Relaxed structures: Fddd TiGe2(001) on Fm-3m NdSe(100)

5 cells of TiGe2(001) on 6 of NdSe(100), with [010] along [011]; the film is strained by +0.8% and −1.9% in the plane and +0.3% along its normal. The learned potential PET-MAD placed the film on the substrate, for up to three pairs of terminations. DFT then relaxed up to 6 Å on each side of the interface, with the rest of the substrate held and the rest of the film rigid, and the same atoms of each slab alone.

The interface (60 Ge, 24 Nd, 24 Se and 30 Ti atoms), relaxed in r2SCAN+rVV10:
138
Lattice="-8.4233 0 0 -4.2116 -12.6349 0 0 0 38.4" pbc="T T F"
Se -8.424 -12.627 7.567
Se -4.212 -12.627 7.567
Se -8.424 -8.416 7.567
Se -4.212 -8.416 7.567
Se -8.424 -4.204 7.567
Se -4.212 -4.204 7.567
Nd -10.531 -10.522 7.886
Nd -6.319 -10.522 7.886
Nd -6.319 -6.31 7.886
Nd -2.108 -6.31 7.886
Nd -6.319 -2.098 7.886
Nd -2.108 -2.098 7.886
Nd -8.424 -12.632 10.759
Nd -4.212 -12.632 10.759
Se -10.529 -10.526 10.8
Se -6.318 -10.526 10.8
Nd -8.424 -8.421 10.759
Nd -4.212 -8.421 10.759
Se -6.318 -6.314 10.8
Se -2.106 -6.314 10.8
Nd -8.424 -4.209 10.759
Nd -4.212 -4.209 10.759
Se -6.318 -2.102 10.8
Se -2.106 -2.102 10.8
Nd -10.528 -6.321 13.629
Nd -2.105 -2.1 13.625
Nd -6.312 -10.565 13.729
Nd -10.531 -10.492 13.731
Nd -6.314 -6.33 13.726
Nd -6.318 -2.093 13.726
Se -8.439 -12.626 13.813
Se -8.405 -8.431 13.813
Se -8.413 -4.212 13.816
Se -4.22 -4.211 13.82
Se -12.617 -12.63 13.856
Se -4.226 -8.427 13.858
Se -2.11 -2.134 16.444
Se -10.515 -6.284 16.452
Se -6.31 -10.594 16.756
Se -10.532 -10.469 16.766
Se -6.311 -6.272 16.78
Se -6.318 -2.15 16.777
Nd -8.432 -8.346 16.937
Nd -4.196 -0.086 16.94
Nd -4.179 -8.314 17.086
Nd -8.493 -4.201 17.061
Nd -4.13 -4.204 17.078
Nd -8.453 -0.113 17.084
Ge -9.215 -6.865 19.514
Ge -3.501 -6.556 19.51
Ge -0.717 -1.887 19.507
Ge -3.426 -1.637 19.501
Ti -6.331 -6.675 19.586
Ti -6.311 -1.796 19.581
Ge -9.145 -12.061 19.712
Ge -11.994 -11.799 19.728
Ti -6.379 -11.664 19.704
Ti -10.466 -9.453 19.686
Ge -4.852 -9.304 19.722
Ge -7.693 -9.057 19.706
Ge -4.895 -4.315 19.828
Ge -7.755 -4.146 19.822
Ti -2.103 -4.238 19.964
Ge -5.604 -8.006 21.834
Ge -2.811 -8.005 21.795
Ge -7.033 -0.467 21.835
Ge -1.406 -0.471 21.803
Ge -9.82 -10.604 21.884
Ti -4.216 -10.554 21.946
Ge -7.03 -10.504 21.889
Ge -7.009 -5.514 21.879
Ge -5.634 -2.958 21.882
Ge -2.829 -2.905 21.948
Ti -8.444 -8 21.982
Ge -9.812 -5.571 21.951
Ti -4.164 -5.533 21.981
Ti -8.478 -2.939 21.981
Ti -4.192 -0.479 21.98
Ti -10.53 -11.833 24.099
Ge -7.712 -11.815 24.122
Ge -4.917 -11.825 24.099
Ge -9.139 -9.295 24.123
Ti -6.32 -9.275 24.101
Ge -3.509 -9.284 24.097
Ti -10.53 -6.784 24.126
Ge -7.72 -6.775 24.143
Ge -4.913 -6.764 24.126
Ge -9.127 -4.243 24.13
Ti -6.321 -4.238 24.108
Ge -3.513 -4.231 24.13
Ge -7.726 -1.711 24.126
Ge -4.919 -1.698 24.144
Ti -2.11 -1.691 24.127
Ge -11.202 -10.551 26.313
Ti -8.424 -10.555 26.299
Ge -5.649 -10.558 26.313
Ge -9.86 -8.031 26.313
Ge -6.99 -8.024 26.313
Ti -4.213 -8.027 26.299
Ti -8.424 -5.5 26.299
Ge -5.649 -5.504 26.313
Ge -2.779 -5.497 26.313
Ge -6.99 -2.97 26.313
Ti -4.212 -2.974 26.299
Ge -1.437 -2.977 26.313
Ge -5.649 -0.45 26.313
Ti -8.424 -0.447 26.299
Ge -2.779 -0.443 26.313
Ge -11.981 -11.837 28.46
Ge -9.088 -11.795 28.459
Ti -6.324 -11.815 28.502
Ti -10.536 -9.288 28.502
Ge -7.769 -9.31 28.46
Ge -4.877 -9.268 28.459
Ti -6.324 -6.761 28.502
Ge -3.558 -6.783 28.46
Ge -9.088 -6.741 28.459
Ge -7.769 -4.256 28.46
Ge -4.877 -4.214 28.459
Ti -2.113 -4.234 28.502
Ti -6.324 -1.707 28.502
Ge -3.558 -1.729 28.46
Ge -0.665 -1.687 28.459
Ti -4.216 -10.551 30.54
Ti -8.428 -8.024 30.54
Ti -4.216 -5.497 30.54
Ti -8.428 -2.97 30.54
Ti -4.216 -0.443 30.54
Ge -9.778 -10.674 30.696
Ge -7.097 -10.432 30.705
Ge -5.566 -8.147 30.696
Ge -2.885 -7.905 30.705
Ge -9.778 -5.62 30.696
Ge -7.097 -5.378 30.705
Ge -5.566 -3.093 30.696
Ge -2.885 -2.851 30.705
Ge -1.354 -0.566 30.696
Ge -7.097 -0.324 30.705

The strained slab of Fddd TiGe2(001) alone (60 Ge and 30 Ti atoms), relaxed in r2SCAN+rVV10:
90
Lattice="-8.4233 0 0 -4.2116 -12.6349 0 0 0 25.6" pbc="T T F"
Ge -8.801 -7.665 6.908
Ge -3.806 -5.877 6.902
Ge -7.021 -9.338 7.328
Ge -5.576 -4.193 7.317
Ge -9.181 -12.079 7.377
Ge -3.404 -1.53 7.38
Ge -12.043 -11.811 7.54
Ge -4.2 -8.344 7.452
Ge -8.398 -5.191 7.457
Ti -10.365 -9.537 7.608
Ti -2.242 -4.014 7.615
Ge -0.599 -1.672 7.553
Ti -6.364 -11.846 7.668
Ti -6.303 -6.769 7.675
Ti -6.288 -1.699 7.651
Ge -11.088 -8.073 9.635
Ge -9.952 -5.477 9.636
Ge -9.748 -10.637 9.748
Ge -6.994 -10.501 9.722
Ti -8.36 -8.087 9.655
Ge -5.604 -8.064 9.745
Ge -7.011 -5.478 9.744
Ti -4.256 -5.456 9.654
Ge -5.628 -3.038 9.707
Ge -1.409 -0.519 9.732
Ge -7.006 -0.379 9.712
Ti -4.188 -10.585 9.781
Ti -8.437 -2.958 9.77
Ge -2.878 -2.908 9.753
Ti -4.201 -0.458 9.796
Ti -10.509 -11.823 11.948
Ge -4.892 -11.821 11.934
Ge -9.091 -9.282 11.91
Ti -6.282 -9.298 11.943
Ge -3.49 -9.287 11.907
Ti -10.522 -6.772 11.878
Ge -7.725 -6.788 11.903
Ge -4.895 -6.752 11.904
Ge -9.131 -4.253 11.905
Ge -3.53 -4.263 11.912
Ti -6.339 -4.244 11.941
Ge -7.727 -1.722 11.925
Ge -4.928 -1.709 11.947
Ge -7.697 -11.836 11.95
Ti -2.116 -1.722 11.954
Ge -11.193 -10.558 14.117
Ti -8.415 -10.562 14.104
Ge -5.64 -10.565 14.117
Ge -9.852 -8.038 14.117
Ge -6.982 -8.031 14.117
Ti -4.204 -8.034 14.104
Ti -8.415 -5.508 14.104
Ge -5.64 -5.511 14.117
Ge -2.77 -5.504 14.117
Ge -6.982 -2.977 14.117
Ti -4.204 -2.981 14.104
Ge -1.428 -2.984 14.117
Ti -8.415 -0.454 14.104
Ge -5.64 -0.457 14.117
Ge -2.77 -0.45 14.117
Ge -11.972 -11.844 16.265
Ge -9.079 -11.802 16.264
Ti -6.316 -11.822 16.306
Ti -10.527 -9.295 16.306
Ge -7.761 -9.317 16.265
Ge -4.868 -9.275 16.264
Ti -6.316 -6.768 16.306
Ge -3.549 -6.79 16.265
Ge -9.079 -6.748 16.264
Ge -7.761 -4.263 16.265
Ge -4.868 -4.221 16.264
Ti -2.104 -4.241 16.306
Ti -6.316 -1.714 16.306
Ge -3.549 -1.736 16.265
Ge -0.656 -1.694 16.264
Ti -4.207 -10.558 18.344
Ti -8.419 -8.031 18.344
Ti -4.207 -5.504 18.344
Ti -8.419 -2.977 18.344
Ti -4.207 -0.45 18.344
Ge -9.769 -10.681 18.501
Ge -7.088 -10.439 18.509
Ge -5.557 -8.154 18.501
Ge -2.876 -7.912 18.509
Ge -9.769 -5.627 18.501
Ge -7.088 -5.385 18.509
Ge -5.557 -3.1 18.501
Ge -2.876 -2.858 18.509
Ge -1.346 -0.573 18.501
Ge -7.088 -0.331 18.509
